Relaxed crystal structures

PdTe3 (R-3m), relaxed in r2SCAN:
{"group": "R-3m", "cell": {"a": 4.073, "c": 21.801}, "sites": [["Pd", "3a", 0, 0, 0], ["Te", "3b", 0, 0, 0.5], ["Te", "6c", 0, 0, 0.2682]]}

PdTe3 (P-3m1), relaxed in r2SCAN:
{"group": "P-3m1", "cell": {"a": 4.117, "c": 21.933}, "sites": [["Pd", "1a", 0, 0, 0], ["Pd", "2c", 0, 0, 0.2359], ["Te", "2d", "1/3", "2/3", 0.0613], ["Te", "2d", "1/3", "2/3", 0.8252], ["Te", "2d", "1/3", "2/3", 0.2974], ["Te", "2d", "1/3", "2/3", 0.5881], ["Te", "1b", 0, 0, 0.5]]}

PdTe3 (R-3m), relaxed in r2SCAN:
{"group": "R-3m", "cell": {"a": 4.106, "c": 43.298}, "sites": [["Pd", "6c", 0, 0, 0.0589], ["Te", "6c", 0, 0, 0.1899], ["Te", "6c", 0, 0, 0.3052], ["Te", "6c", 0, 0, 0.4254]]}

PdBi3 (R-3m), relaxed in r2SCAN:
{"group": "R-3m", "cell": {"a": 4.358, "c": 43.617}, "sites": [["Pd", "6c", 0, 0, 0.0592], ["Bi", "6c", 0, 0, 0.1865], ["Bi", "6c", 0, 0, 0.3019], ["Bi", "6c", 0, 0, 0.4191]]}

PdBi3 (P-3m1), relaxed in r2SCAN:
{"group": "P-3m1", "cell": {"a": 4.796, "c": 11.453}, "sites": [["Pd", "2d", "1/3", "2/3", 0.8296], ["Bi", "2d", "1/3", "2/3", 0.0892], ["Bi", "2c", 0, 0, 0.2587], ["Bi", "2d", "1/3", "2/3", 0.5699]]}

PdBi3 (I4/mmm), relaxed in LDA:
{"group": "I4/mmm", "cell": {"a": 4.667, "c": 20.068}, "sites": [["Pd", "4e", 0, 0, 0.3325], ["Bi", "4d", 0, 0.5, 0.25], ["Bi", "8g", 0, 0.5, 0.0813]]}

PdBi3 (P-1), no spin, relaxed in r2SCAN:
{"group": "P-1", "cell": {"a": 4.799, "b": 4.729, "c": 10.144, "alpha": 96.57, "beta": 96.87, "gamma": 89.19}, "sites": [["Pd", "2i", 0.7958, 0.7973, 0.1699], ["Bi", "2i", 0.7493, 0.2522, -0.0008], ["Bi", "2i", 0.8576, 0.3574, 0.3463], ["Bi", "2i", 0.3477, 0.8914, 0.3415]]}

PdBi3 (C2/c), relaxed in r2SCAN:
{"group": "C2/c", "cell": {"a": 20.072, "b": 6.703, "c": 6.777, "beta": 103.85}, "sites": [["Pd", "8f", 0.1591, 0.2475, 0.1849], ["Bi", "8f", 0.0789, 0.0772, 0.4601], ["Bi", "8f", 0.0831, 0.4215, 0.7973], ["Bi", "8f", 0.2484, 0.0006, 0.5051]]}

PdBi3 (Cmce), no spin, relaxed in r2SCAN:
{"group": "Cmce", "cell": {"a": 18.503, "b": 6.839, "c": 6.852}, "sites": [["Pd", "8d", 0.0887, 0, 0], ["Bi", "8f", 0, 0.1735, 0.3317], ["Bi", "16g", 0.1654, 0.3315, 0.1729]]}

PdBi3 (R-3m), no spin, relaxed in r2SCAN:
{"group": "R-3m", "cell": {"a": 4.824, "c": 34.787}, "sites": [["Pd", "6c", 0, 0, 0.2758], ["Bi", "6c", 0, 0, 0.3623], ["Bi", "6c", 0, 0, 0.0826], ["Bi", "6c", 0, 0, 0.1885]]}

PdBi3 (Ccce), no spin, relaxed in r2SCAN:
{"group": "Ccce", "origin": 2, "cell": {"a": 19.544, "b": 6.717, "c": 6.732}, "sites": [["Pd", "8e", 0.1592, 0.25, 0.25], ["Bi", "8h", 0.25, 0, 0.0055], ["Bi", "16i", 0.0798, 0.5721, 0.4261]]}

PdBi3 (Ccce), relaxed in r2SCAN:
{"group": "Ccce", "origin": 2, "cell": {"a": 19.542, "b": 6.717, "c": 6.732}, "sites": [["Pd", "8e", 0.1591, 0.25, 0.25], ["Bi", "8h", 0.25, 0, 0.0055], ["Bi", "16i", 0.0798, 0.5721, 0.4261]]}

PdBi3 (P2/c), relaxed in r2SCAN:
{"group": "P2/c", "cell": {"a": 9.863, "b": 6.693, "c": 6.782, "beta": 98.11}, "sites": [["Pd", "4g", 0.1799, 0.2478, 0.036], ["Bi", "2e", 0, 0.0061, 0.25], ["Bi", "2e", 0, 0.5058, 0.25], ["Bi", "4g", 0.3346, 0.4208, 0.7329], ["Bi", "4g", 0.3393, 0.0757, 0.4007]]}
